Relaxed structures from a DFT study of Ga at the Σ5 (210)[001] symmetric tilt grain boundary in fcc Ag

They can include metastable forms and reference structures, such as a clean host or a free molecule. Learned potentials proposed many of the starting structures, and made any amorphous part.

A periodic cell (Ag116), relaxed in r2SCAN with the first 14 atoms held:
116
Lattice="8.2101 0 0 0 9.1792 0 0 0 27.2499" pbc="T T T"
Ag 0.471 8.306 0.432
Ag 5.667 8.309 0.444
Ag 3.072 3.769 0.56
Ag 7.18 5.92 0.774
Ag 1.117 1.717 1.297
Ag 5.042 1.726 1.302
Ag 3.082 6.402 1.29
Ag 5.042 6.316 25.948
Ag 3.082 1.812 25.96
Ag 1.117 6.306 25.952
Ag 7.18 1.331 26.476
Ag 3.072 8.359 26.69
Ag 0.471 3.717 26.818
Ag 5.667 3.719 26.806
Ag 1 4.587 2.235
Ag 5.153 4.582 2.233
Ag 3.079 9.089 2.198
Ag 7.183 0.132 2.443
Ag 7.186 2.815 3.069
Ag 0.97 7.326 3.074
Ag 5.188 7.324 3.079
Ag 3.077 2.735 3.175
Ag 3.079 5.518 4.037
Ag 7.184 5.527 4.009
Ag 1.074 0.921 4.088
Ag 5.085 0.922 4.089
Ag 1.019 3.68 4.981
Ag 5.141 3.682 4.98
Ag 3.079 8.24 4.955
Ag 7.186 8.247 5.034
Ag 7.184 1.845 5.856
Ag 3.08 1.851 5.925
Ag 1.021 6.427 5.876
Ag 5.138 6.427 5.875
Ag 1.041 0.006 6.813
Ag 5.118 0.005 6.813
Ag 3.08 4.595 6.811
Ag 7.185 4.595 6.812
Ag 1.021 2.764 7.749
Ag 5.138 2.763 7.747
Ag 3.079 7.34 7.7
Ag 7.186 7.345 7.77
Ag 7.183 0.944 8.592
Ag 1.018 5.509 8.643
Ag 5.14 5.51 8.643
Ag 3.08 0.951 8.67
Ag 1.075 8.268 9.538
Ag 5.085 8.269 9.538
Ag 3.08 3.673 9.584
Ag 7.185 3.664 9.614
Ag 3.081 6.456 10.449
Ag 0.97 1.865 10.547
Ag 5.19 1.865 10.549
Ag 7.184 6.375 10.556
Ag 7.187 9.057 11.181
Ag 3.082 0.101 11.428
Ag 1.006 4.609 11.388
Ag 5.157 4.604 11.389
Ag 3.075 2.79 12.33
Ag 1.119 7.466 12.33
Ag 5.044 7.467 12.33
Ag 7.188 3.264 12.842
Ag 3.083 5.424 13.063
Ag 0.487 0.88 13.186
Ag 5.683 0.88 13.188
Ag 0.482 5.469 14.059
Ag 5.686 5.467 14.056
Ag 3.085 0.833 14.185
Ag 7.188 7.858 14.396
Ag 1.12 2.879 14.915
Ag 5.044 2.878 14.917
Ag 3.08 7.38 14.918
Ag 3.083 4.691 15.819
Ag 1.005 0.015 15.858
Ag 5.161 0.014 15.858
Ag 7.189 4.466 16.068
Ag 7.187 1.783 16.688
Ag 0.972 6.452 16.698
Ag 5.193 6.453 16.698
Ag 3.083 1.865 16.797
Ag 7.187 8.252 17.634
Ag 1.078 3.677 17.71
Ag 5.087 3.678 17.711
Ag 3.083 8.261 17.663
Ag 1.02 0.918 18.604
Ag 5.142 0.92 18.604
Ag 3.082 5.541 18.577
Ag 7.185 5.533 18.657
Ag 3.08 2.748 19.548
Ag 7.188 2.754 19.477
Ag 1.022 7.351 19.499
Ag 5.14 7.352 19.502
Ag 3.08 0.005 20.437
Ag 7.185 0.005 20.436
Ag 1.042 4.595 20.435
Ag 5.118 4.593 20.435
Ag 3.08 6.441 21.323
Ag 1.021 1.837 21.37
Ag 5.138 1.837 21.372
Ag 7.183 6.435 21.394
Ag 7.186 3.656 22.214
Ag 3.078 3.648 22.294
Ag 1.019 8.27 22.268
Ag 5.14 8.271 22.27
Ag 3.078 0.928 23.211
Ag 7.183 0.937 23.239
Ag 1.074 5.51 23.16
Ag 5.083 5.512 23.159
Ag 3.076 7.325 24.075
Ag 0.968 2.736 24.175
Ag 5.188 2.735 24.171
Ag 7.185 7.405 24.183
Ag 7.182 4.722 24.804
Ag 0.999 9.176 25.015
Ag 5.154 9.174 25.017
Ag 3.08 4.498 25.052

A periodic cell (Ag115Ga), relaxed in r2SCAN with the first 14 atoms held:
116
Lattice="8.2101 0 0 0 9.1792 0 0 0 27.2499" pbc="T T T"
Ag 0.471 8.306 0.432
Ag 5.667 8.309 0.444
Ag 3.072 3.769 0.56
Ag 7.18 5.92 0.774
Ag 1.117 1.717 1.297
Ag 5.042 1.726 1.302
Ag 3.082 6.402 1.29
Ag 5.042 6.316 25.948
Ag 3.082 1.812 25.96
Ag 1.117 6.306 25.952
Ag 7.18 1.331 26.476
Ag 3.072 8.359 26.69
Ag 0.471 3.717 26.818
Ag 5.667 3.719 26.806
Ag 1 4.592 2.235
Ag 5.155 4.589 2.229
Ag 3.081 9.091 2.211
Ag 7.183 0.135 2.448
Ag 7.186 2.82 3.074
Ag 0.976 7.339 3.078
Ag 5.186 7.334 3.084
Ag 3.077 2.741 3.178
Ag 3.081 5.533 4.034
Ag 7.185 5.545 4.004
Ag 1.073 0.929 4.101
Ag 5.089 0.93 4.105
Ag 1.018 3.697 4.979
Ag 5.143 3.699 4.969
Ag 3.082 8.255 4.986
Ag 7.185 8.261 5.045
Ag 3.078 1.864 5.928
Ag 7.187 1.856 5.878
Ag 1.029 6.449 5.879
Ag 5.134 6.449 5.884
Ag 1.033 0.012 6.84
Ag 3.083 4.625 6.798
Ag 7.183 4.629 6.799
Ag 5.127 0.016 6.851
Ag 1.02 2.782 7.733
Ag 5.14 2.796 7.717
Ag 3.081 7.365 7.763
Ag 7.183 7.363 7.78
Ag 7.194 0.955 8.647
Ag 1.028 5.554 8.631
Ag 3.07 0.953 8.66
Ag 5.131 5.556 8.665
Ag 3.092 3.725 9.558
Ag 7.171 3.728 9.561
Ag 1.028 8.304 9.612
Ag 5.129 8.277 9.604
Ag 5.137 1.911 10.436
Ag 1.022 1.876 10.564
Ag 2.998 6.482 10.569
Ag 7.264 6.476 10.58
Ga 1.028 4.5 11.156
Ag 7.222 0.046 11.378
Ag 3.046 0.057 11.382
Ag 5.131 4.708 11.418
Ag 3.147 2.877 12.329
Ag 7.116 2.884 12.332
Ag 5.115 7.408 12.328
Ag 1.04 7.873 12.849
Ag 5.142 0.867 13.035
Ag 2.486 5.427 13.152
Ag 7.813 5.423 13.165
Ag 2.57 0.862 14.069
Ag 7.723 0.86 14.055
Ag 5.149 5.418 14.139
Ag 1.038 3.2 14.527
Ag 5.135 2.794 14.908
Ag 3.169 7.433 14.891
Ag 7.112 7.437 14.89
Ag 5.136 0.088 15.797
Ag 3.078 4.616 15.834
Ag 7.202 4.615 15.846
Ag 1.035 9.053 16.056
Ag 3.035 1.865 16.691
Ag 7.243 1.862 16.685
Ag 1.031 6.373 16.681
Ag 5.142 6.46 16.777
Ag 1.035 3.661 17.616
Ag 5.137 3.67 17.646
Ag 3.133 8.268 17.705
Ag 7.143 8.274 17.701
Ag 1.035 0.942 18.648
Ag 5.135 0.947 18.58
Ag 3.074 5.511 18.573
Ag 7.198 5.512 18.593
Ag 3.084 2.757 19.49
Ag 7.189 2.753 19.476
Ag 5.143 7.347 19.538
Ag 1.025 7.354 19.484
Ag 7.182 0.017 20.45
Ag 1.037 4.585 20.401
Ag 5.129 4.588 20.401
Ag 3.091 0.015 20.453
Ag 3.074 6.434 21.313
Ag 1.03 1.847 21.382
Ag 5.135 1.844 21.366
Ag 7.194 6.428 21.366
Ag 7.186 3.659 22.207
Ag 3.083 3.652 22.268
Ag 1.019 8.27 22.262
Ag 5.145 8.271 22.28
Ag 1.073 5.504 23.147
Ag 5.087 5.51 23.143
Ag 3.08 0.931 23.218
Ag 7.185 0.943 23.241
Ag 3.075 7.321 24.07
Ag 0.973 2.739 24.176
Ag 5.186 2.737 24.168
Ag 7.188 7.402 24.17
Ag 7.181 4.722 24.802
Ag 3.084 4.498 25.041
Ag 0.998 9.175 25.012
Ag 5.158 9.172 25.02

A periodic cell (Ag116Ga), relaxed in r2SCAN with the first 14 atoms held:
117
Lattice="8.2101 0 0 0 9.1792 0 0 0 27.2499" pbc="T T T"
Ag 0.471 8.306 0.432
Ag 5.667 8.309 0.444
Ag 3.072 3.769 0.56
Ag 7.18 5.92 0.774
Ag 1.117 1.717 1.297
Ag 5.042 1.726 1.302
Ag 3.082 6.402 1.29
Ag 5.042 6.316 25.948
Ag 3.082 1.812 25.96
Ag 1.117 6.306 25.952
Ag 7.18 1.331 26.476
Ag 3.072 8.359 26.69
Ag 0.471 3.717 26.818
Ag 5.667 3.719 26.806
Ag 1.002 4.599 2.207
Ag 5.152 4.59 2.209
Ag 3.079 9.084 2.195
Ag 7.185 0.124 2.443
Ag 7.185 2.816 3.014
Ag 0.977 7.325 3.066
Ag 5.185 7.324 3.067
Ag 3.078 2.725 3.153
Ag 3.08 5.516 4.008
Ag 7.183 5.532 3.969
Ag 1.077 0.905 4.081
Ag 5.081 0.898 4.074
Ag 1.01 3.682 4.9
Ag 5.148 3.671 4.917
Ag 3.07 8.219 4.962
Ag 7.197 8.222 5.026
Ag 7.175 1.819 5.803
Ag 5.132 6.409 5.845
Ag 3.089 1.826 5.875
Ag 1.028 6.412 5.864
Ag 3.09 4.585 6.742
Ag 7.175 4.593 6.74
Ag 5.125 9.116 6.787
Ag 1.036 9.159 6.819
Ag 5.144 2.746 7.645
Ag 1.012 2.775 7.571
Ag 3.082 7.299 7.74
Ag 7.181 7.297 7.762
Ag 3.151 0.86 8.573
Ag 7.117 0.866 8.55
Ag 1.026 5.465 8.602
Ag 5.131 5.518 8.607
Ag 3.134 3.65 9.484
Ag 7.133 3.66 9.489
Ag 1.027 8.187 9.549
Ag 5.136 8.213 9.636
Ag 1.022 1.767 10.095
Ag 5.14 1.851 10.405
Ag 2.979 6.405 10.543
Ag 7.29 6.404 10.575
Ag 1.032 4.301 11.214
Ag 5.129 4.707 11.317
Ag 2.982 0.003 11.376
Ag 7.283 0 11.375
Ag 5.122 7.325 12.326
Ag 3.338 2.94 12.456
Ag 6.929 2.948 12.459
Ga 1.03 1.552 12.583
Ag 5.132 0.761 12.963
Ag 1.033 7.949 13.124
Ag 2.493 5.497 13.194
Ag 7.829 5.483 13.228
Ag 5.153 5.294 14.109
Ag 2.818 0.892 14.325
Ag 7.451 0.886 14.315
Ag 1.033 3.196 14.671
Ag 5.135 2.696 14.974
Ag 3.231 7.393 14.978
Ag 7.042 7.393 14.979
Ag 5.136 0.059 15.92
Ag 3.11 4.581 15.88
Ag 7.167 4.577 15.9
Ag 1.031 9.046 16.084
Ag 1.03 6.343 16.672
Ag 5.138 6.403 16.83
Ag 3.05 1.865 16.882
Ag 7.223 1.861 16.875
Ag 1.032 3.667 17.673
Ag 5.134 3.654 17.731
Ag 3.117 8.244 17.753
Ag 7.154 8.247 17.75
Ag 3.064 5.497 18.614
Ag 7.205 5.498 18.637
Ag 1.033 0.921 18.712
Ag 5.132 0.921 18.686
Ag 1.024 7.332 19.514
Ag 3.076 2.756 19.585
Ag 7.193 2.753 19.569
Ag 5.141 7.328 19.569
Ag 7.185 0 20.496
Ag 1.036 4.579 20.453
Ag 5.127 4.583 20.454
Ag 3.084 9.177 20.498
Ag 3.074 6.424 21.342
Ag 1.028 1.838 21.434
Ag 5.133 1.839 21.426
Ag 7.193 6.42 21.399
Ag 3.081 3.65 22.32
Ag 7.184 3.658 22.259
Ag 1.017 8.257 22.289
Ag 5.146 8.261 22.304
Ag 3.08 0.924 23.241
Ag 1.073 5.505 23.174
Ag 5.086 5.508 23.17
Ag 7.184 0.94 23.273
Ag 3.075 7.319 24.083
Ag 0.969 2.74 24.201
Ag 5.189 2.737 24.197
Ag 7.189 7.405 24.193
Ag 7.182 4.735 24.824
Ag 1 9.175 25.026
Ag 5.155 9.171 25.033
Ag 3.082 4.501 25.063

A periodic cell (Ag115Ga), relaxed in r2SCAN with the first 14 atoms held:
116
Lattice="8.2101 0 0 0 9.1792 0 0 0 27.2499" pbc="T T T"
Ag 0.471 8.306 0.432
Ag 5.667 8.309 0.444
Ag 3.072 3.769 0.56
Ag 7.18 5.92 0.774
Ag 1.117 1.717 1.297
Ag 5.042 1.726 1.302
Ag 3.082 6.402 1.29
Ag 5.042 6.316 25.948
Ag 3.082 1.812 25.96
Ag 1.117 6.306 25.952
Ag 7.18 1.331 26.476
Ag 3.072 8.359 26.69
Ag 0.471 3.717 26.818
Ag 5.667 3.719 26.806
Ag 0.998 4.575 2.236
Ag 5.157 4.572 2.23
Ag 3.083 9.086 2.205
Ag 7.182 0.129 2.443
Ag 7.187 2.801 3.083
Ag 0.971 7.321 3.064
Ag 5.188 7.318 3.068
Ag 3.076 2.72 3.18
Ag 3.078 5.506 4.021
Ag 7.183 5.521 3.996
Ag 1.072 0.904 4.095
Ag 5.087 0.907 4.104
Ag 1.018 3.657 4.981
Ag 5.142 3.66 4.969
Ag 3.08 8.228 4.964
Ag 7.182 8.235 5.025
Ag 1.026 6.418 5.846
Ag 3.072 1.817 5.941
Ag 7.19 1.811 5.89
Ag 5.129 6.416 5.853
Ag 3.082 4.577 6.776
Ag 7.181 4.577 6.778
Ag 1.032 9.156 6.833
Ag 5.126 9.155 6.847
Ag 5.138 2.72 7.714
Ag 3.082 7.331 7.719
Ag 7.178 7.328 7.738
Ag 1.017 2.727 7.763
Ag 1.026 5.498 8.57
Ag 5.128 5.51 8.601
Ag 3.068 0.882 8.702
Ag 7.192 0.885 8.686
Ag 3.121 3.639 9.523
Ag 7.136 3.644 9.53
Ag 1.026 8.219 9.587
Ag 5.131 8.258 9.609
Ag 3.044 6.419 10.45
Ag 5.134 1.826 10.482
Ag 7.215 6.412 10.464
Ag 1.02 1.764 10.577
Ag 1.027 4.444 11.178
Ag 5.125 4.697 11.367
Ag 2.962 9.113 11.488
Ag 7.299 9.104 11.472
Ag 5.123 7.363 12.296
Ag 3.2 2.937 12.353
Ag 7.054 2.959 12.37
Ag 5.143 0.806 13.06
Ag 2.52 5.63 13.115
Ag 7.775 5.638 13.131
Ga 1.033 7.982 13.145
Ag 2.569 0.969 14.12
Ag 7.734 0.963 14.092
Ag 5.145 5.413 14.14
Ag 1.034 3.373 14.292
Ag 5.123 2.794 14.897
Ag 3.208 7.519 14.935
Ag 7.058 7.531 14.934
Ag 3.048 4.631 15.805
Ag 7.223 4.628 15.812
Ag 5.128 0.149 15.871
Ag 1.032 9.099 16.101
Ag 3.035 1.904 16.741
Ag 7.235 1.899 16.722
Ag 1.028 6.404 16.688
Ag 5.139 6.47 16.779
Ag 1.028 3.689 17.615
Ag 5.134 3.697 17.634
Ag 3.132 8.293 17.735
Ag 7.135 8.3 17.73
Ag 5.132 0.977 18.628
Ag 3.071 5.525 18.563
Ag 7.196 5.528 18.581
Ag 1.028 0.971 18.679
Ag 3.079 2.782 19.509
Ag 7.186 2.779 19.491
Ag 1.022 7.371 19.491
Ag 5.139 7.359 19.547
Ag 1.034 4.601 20.403
Ag 5.127 4.603 20.398
Ag 3.086 0.032 20.474
Ag 7.179 0.033 20.472
Ag 3.071 6.444 21.312
Ag 1.027 1.863 21.404
Ag 5.131 1.862 21.388
Ag 7.193 6.438 21.364
Ag 7.183 3.672 22.216
Ag 3.083 3.666 22.276
Ag 1.017 8.277 22.27
Ag 5.143 8.28 22.289
Ag 1.071 5.512 23.149
Ag 5.088 5.519 23.143
Ag 3.08 0.939 23.226
Ag 7.183 0.953 23.256
Ag 3.075 7.324 24.07
Ag 0.971 2.749 24.184
Ag 5.186 2.745 24.176
Ag 7.188 7.407 24.173
Ag 7.181 4.729 24.806
Ag 3.083 4.502 25.045
Ag 1 9.178 25.015
Ag 5.156 9.175 25.024

A periodic cell (Ag116), relaxed in r2SCAN with the first 14 atoms held:
116
Lattice="8.2101 0 0 0 9.1792 0 0 0 27.2499" pbc="T T T"
Ag 0.471 8.306 0.432
Ag 5.667 8.309 0.444
Ag 3.072 3.769 0.56
Ag 7.18 5.92 0.774
Ag 1.117 1.717 1.297
Ag 5.042 1.726 1.302
Ag 3.082 6.402 1.29
Ag 5.042 6.316 25.948
Ag 3.082 1.812 25.96
Ag 1.117 6.306 25.952
Ag 7.18 1.331 26.476
Ag 3.072 8.359 26.69
Ag 0.471 3.717 26.818
Ag 5.667 3.719 26.806
Ag 0.999 4.585 2.232
Ag 5.155 4.582 2.225
Ag 3.081 9.088 2.206
Ag 7.182 0.131 2.445
Ag 7.187 2.811 3.073
Ag 0.974 7.329 3.07
Ag 5.186 7.326 3.077
Ag 3.075 2.729 3.176
Ag 3.08 5.518 4.025
Ag 7.184 5.532 3.997
Ag 1.073 0.912 4.097
Ag 5.087 0.917 4.101
Ag 1.018 3.677 4.976
Ag 5.144 3.68 4.961
Ag 3.082 8.239 4.975
Ag 7.183 8.246 5.036
Ag 3.072 1.84 5.926
Ag 7.192 1.834 5.874
Ag 1.028 6.433 5.857
Ag 5.132 6.431 5.873
Ag 3.086 4.601 6.781
Ag 7.179 4.604 6.784
Ag 1.033 9.169 6.84
Ag 5.126 9.172 6.841
Ag 1.02 2.761 7.749
Ag 5.141 2.754 7.698
Ag 3.08 7.343 7.749
Ag 7.185 7.34 7.765
Ag 7.195 0.918 8.646
Ag 1.03 5.527 8.587
Ag 5.13 5.534 8.648
Ag 3.069 0.915 8.662
Ag 3.125 3.677 9.523
Ag 7.14 3.683 9.528
Ag 1.029 8.242 9.626
Ag 5.132 8.256 9.594
Ag 5.138 1.866 10.451
Ag 3.026 6.449 10.543
Ag 1.024 1.785 10.551
Ag 7.239 6.445 10.55
Ag 1.031 4.466 11.182
Ag 3.061 0.018 11.398
Ag 7.212 0.009 11.388
Ag 5.13 4.687 11.42
Ag 3.17 2.87 12.323
Ag 7.094 2.882 12.329
Ag 5.126 7.375 12.326
Ag 1.037 7.85 12.839
Ag 5.147 0.825 13.072
Ag 2.552 5.47 13.178
Ag 7.739 5.474 13.191
Ag 7.762 0.88 14.043
Ag 2.543 0.882 14.066
Ag 5.142 5.431 14.188
Ag 1.034 3.276 14.393
Ag 5.122 2.795 14.907
Ag 3.166 7.468 14.924
Ag 7.098 7.481 14.918
Ag 5.128 0.106 15.833
Ag 3.055 4.613 15.85
Ag 7.213 4.608 15.857
Ag 1.033 9.061 16.075
Ag 3.026 1.867 16.699
Ag 7.241 1.863 16.683
Ag 1.023 6.381 16.696
Ag 5.138 6.467 16.802
Ag 1.028 3.659 17.622
Ag 5.133 3.672 17.645
Ag 3.127 8.275 17.729
Ag 7.14 8.282 17.723
Ag 5.13 0.954 18.601
Ag 3.068 5.513 18.583
Ag 7.195 5.515 18.601
Ag 1.029 0.948 18.662
Ag 3.081 2.76 19.495
Ag 7.184 2.757 19.48
Ag 1.02 7.357 19.499
Ag 5.14 7.351 19.555
Ag 1.033 4.586 20.408
Ag 5.125 4.588 20.403
Ag 3.086 0.019 20.47
Ag 7.178 0.022 20.466
Ag 3.071 6.436 21.32
Ag 5.131 1.848 21.377
Ag 1.027 1.851 21.391
Ag 7.191 6.43 21.376
Ag 7.182 3.66 22.211
Ag 3.082 3.654 22.272
Ag 1.016 8.271 22.273
Ag 5.143 8.273 22.291
Ag 5.085 5.511 23.146
Ag 3.079 0.934 23.225
Ag 1.071 5.505 23.151
Ag 7.183 0.946 23.251
Ag 3.074 7.321 24.073
Ag 0.971 2.743 24.179
Ag 5.185 2.74 24.172
Ag 7.187 7.404 24.179
Ag 7.18 4.723 24.803
Ag 3.083 4.499 25.044
Ag 0.999 9.176 25.017
Ag 5.156 9.175 25.025

A slab (Ag116Ga), relaxed in r2SCAN with the first 14 atoms held:
117
Lattice="8.2101 0 0 0 9.1792 0 0 0 39.11" pbc="T T F"
Ag 3.078 1.824 18.269
Ag 1.123 6.32 18.259
Ag 5.03 6.319 18.262
Ag 7.179 1.344 18.791
Ag 3.076 8.377 19.001
Ag 0.474 3.728 19.126
Ag 5.678 3.731 19.127
Ag 0.474 8.318 19.984
Ag 5.678 8.321 19.983
Ag 3.076 3.787 20.109
Ag 7.179 5.934 20.319
Ag 5.03 1.729 20.848
Ag 3.078 6.414 20.842
Ag 1.123 1.731 20.851
Ag 3.086 0.971 6.448
Ag 7.18 0.968 6.445
Ag 5.134 5.553 6.461
Ag 5.132 2.806 7.207
Ag 3.096 7.378 7.249
Ag 7.171 7.379 7.242
Ag 1.028 2.752 7.25
Ag 5.133 0.026 8.104
Ag 3.029 4.606 8.052
Ag 7.236 4.608 8.06
Ag 1.029 9.165 8.087
Ag 1.025 6.434 8.979
Ag 3.085 1.889 9.075
Ag 7.179 1.887 9.07
Ag 5.137 6.461 9.069
Ag 1.027 3.718 9.95
Ag 5.131 3.711 9.968
Ag 3.065 8.297 9.976
Ag 7.199 8.3 9.97
Ag 1.028 0.945 10.899
Ag 5.129 0.938 10.892
Ag 3.07 5.531 10.859
Ag 7.192 5.53 10.874
Ag 3.075 2.772 11.812
Ag 7.189 2.769 11.798
Ag 1.02 7.362 11.8
Ag 5.138 7.363 11.795
Ag 3.079 0.027 12.748
Ag 7.184 0.027 12.743
Ag 1.032 4.605 12.712
Ag 5.125 4.609 12.714
Ag 3.079 6.449 13.617
Ag 1.026 1.853 13.682
Ag 5.131 1.856 13.672
Ag 7.183 6.442 13.668
Ag 7.182 3.673 14.518
Ag 3.079 3.663 14.575
Ag 1.015 8.28 14.567
Ag 5.14 8.28 14.558
Ag 1.07 5.519 15.449
Ag 3.079 0.942 15.52
Ag 7.181 0.952 15.541
Ag 5.085 5.523 15.454
Ag 3.076 7.338 16.376
Ag 0.966 2.753 16.48
Ag 5.188 2.751 16.479
Ag 7.18 7.416 16.475
Ag 7.181 4.74 17.115
Ag 0.995 0.008 17.318
Ag 5.154 0.004 17.314
Ag 3.075 4.508 17.344
Ag 0.994 4.597 21.79
Ag 5.154 4.595 21.793
Ag 3.078 9.097 21.769
Ag 7.179 0.148 21.997
Ag 7.179 2.824 22.633
Ag 0.965 7.34 22.628
Ag 5.189 7.342 22.619
Ag 3.076 2.744 22.733
Ag 3.077 5.529 23.59
Ag 7.18 5.54 23.568
Ag 1.069 0.928 23.66
Ag 5.085 0.931 23.663
Ag 1.015 3.687 24.541
Ag 5.139 3.689 24.545
Ag 3.075 8.252 24.534
Ag 7.184 8.263 24.592
Ag 7.182 1.85 25.447
Ag 1.024 6.438 25.426
Ag 5.13 6.454 25.415
Ag 3.077 1.854 25.497
Ag 1.03 0.011 26.402
Ag 5.125 0.013 26.406
Ag 3.077 4.611 26.364
Ag 7.184 4.612 26.367
Ag 1.018 2.769 27.308
Ag 5.138 2.776 27.31
Ag 3.069 7.364 27.3
Ag 7.193 7.359 27.313
Ag 7.186 0.934 28.237
Ag 1.029 5.532 28.209
Ag 5.128 5.554 28.161
Ag 3.076 0.935 28.255
Ag 3.052 3.698 29.137
Ag 7.212 3.702 29.142
Ag 1.028 8.312 29.176
Ag 5.133 8.296 29.159
Ag 5.138 1.863 30.044
Ag 3.06 6.493 30.046
Ag 1.026 1.834 30.121
Ag 7.205 6.492 30.053
Ag 5.133 4.673 30.83
Ag 1.028 4.592 31.034
Ag 3.03 0.007 31.085
Ag 7.238 0.009 31.08
Ag 3.021 2.755 31.899
Ag 7.252 2.752 31.909
Ag 1.03 7.292 31.91
Ag 5.133 7.435 31.915
Ag 5.135 1.011 32.715
Ag 3.171 5.494 32.692
Ag 7.094 5.492 32.696
Ga 5.136 3.649 33.335

A slab (Ag116Ga), relaxed in r2SCAN with the first 14 atoms held:
117
Lattice="8.2101 0 0 0 9.1792 0 0 0 39.11" pbc="T T F"
Ag 3.078 1.824 18.269
Ag 1.123 6.32 18.259
Ag 5.03 6.319 18.262
Ag 7.179 1.344 18.791
Ag 3.076 8.377 19.001
Ag 0.474 3.728 19.126
Ag 5.678 3.731 19.127
Ag 0.474 8.318 19.984
Ag 5.678 8.321 19.983
Ag 3.076 3.787 20.109
Ag 7.179 5.934 20.319
Ag 5.03 1.729 20.848
Ag 3.078 6.414 20.842
Ag 1.123 1.731 20.851
Ag 3.088 0.967 6.446
Ag 7.182 0.962 6.442
Ag 5.136 5.548 6.462
Ag 5.134 2.8 7.21
Ag 7.171 7.375 7.245
Ag 1.03 2.745 7.253
Ag 3.099 7.375 7.251
Ag 5.135 0.022 8.103
Ag 3.032 4.602 8.057
Ag 7.237 4.603 8.063
Ag 1.031 9.16 8.085
Ag 1.027 6.43 8.981
Ag 3.087 1.884 9.075
Ag 7.18 1.882 9.07
Ag 5.138 6.457 9.07
Ag 1.028 3.714 9.95
Ag 5.132 3.706 9.97
Ag 3.066 8.294 9.977
Ag 7.2 8.296 9.97
Ag 1.029 0.94 10.898
Ag 5.13 0.934 10.892
Ag 3.072 5.527 10.861
Ag 7.193 5.527 10.877
Ag 3.076 2.769 11.813
Ag 7.191 2.766 11.799
Ag 1.02 7.359 11.802
Ag 5.139 7.36 11.797
Ag 3.08 0.024 12.749
Ag 7.184 0.024 12.742
Ag 1.032 4.603 12.711
Ag 5.125 4.606 12.716
Ag 3.079 6.447 13.617
Ag 1.027 1.851 13.682
Ag 5.131 1.855 13.671
Ag 7.183 6.44 13.669
Ag 7.183 3.672 14.519
Ag 3.078 3.662 14.575
Ag 1.016 8.279 14.569
Ag 5.14 8.278 14.559
Ag 1.069 5.518 15.449
Ag 3.079 0.941 15.519
Ag 7.18 0.95 15.539
Ag 5.085 5.52 15.454
Ag 3.076 7.335 16.376
Ag 0.965 2.75 16.479
Ag 5.186 2.751 16.48
Ag 7.181 7.414 16.475
Ag 7.18 4.738 17.116
Ag 0.994 0.008 17.321
Ag 5.154 0.004 17.314
Ag 3.075 4.507 17.344
Ag 0.996 4.609 21.785
Ag 5.151 4.598 21.793
Ag 3.076 9.098 21.768
Ag 7.179 0.148 21.997
Ag 7.182 2.829 22.622
Ag 0.966 7.345 22.635
Ag 5.185 7.342 22.629
Ag 3.075 2.749 22.73
Ag 3.079 5.538 23.592
Ag 7.178 5.547 23.567
Ag 1.068 0.932 23.657
Ag 5.085 0.934 23.659
Ag 1.015 3.704 24.52
Ag 5.14 3.695 24.541
Ag 3.079 8.256 24.541
Ag 7.182 8.261 24.597
Ag 7.181 1.854 25.436
Ag 1.026 6.447 25.441
Ag 5.13 6.446 25.442
Ag 3.079 1.862 25.491
Ag 1.032 0.02 26.402
Ag 5.122 0.016 26.397
Ag 3.08 4.618 26.361
Ag 7.18 4.622 26.365
Ag 1.016 2.795 27.262
Ag 5.14 2.778 27.302
Ag 3.073 7.361 27.308
Ag 7.188 7.359 27.324
Ag 3.086 0.939 28.241
Ag 7.177 0.94 28.226
Ag 1.029 5.534 28.218
Ag 5.128 5.533 28.229
Ag 3.091 3.721 29.142
Ag 7.172 3.726 29.149
Ag 1.026 8.307 29.169
Ag 5.133 8.299 29.159
Ag 1.023 1.909 29.965
Ag 5.135 1.894 30.051
Ag 3.082 6.475 30.058
Ag 7.183 6.474 30.062
Ag 1.029 4.621 31.018
Ag 3.089 0.007 31.058
Ag 7.177 0.008 31.055
Ag 5.131 4.564 31.076
Ag 3.009 2.76 31.928
Ag 7.255 2.76 31.936
Ag 5.134 7.368 31.925
Ag 1.028 7.408 31.959
Ga 1.031 0.954 32.514
Ag 5.131 1.011 32.68
Ag 7.196 5.549 32.687
Ag 3.068 5.553 32.686
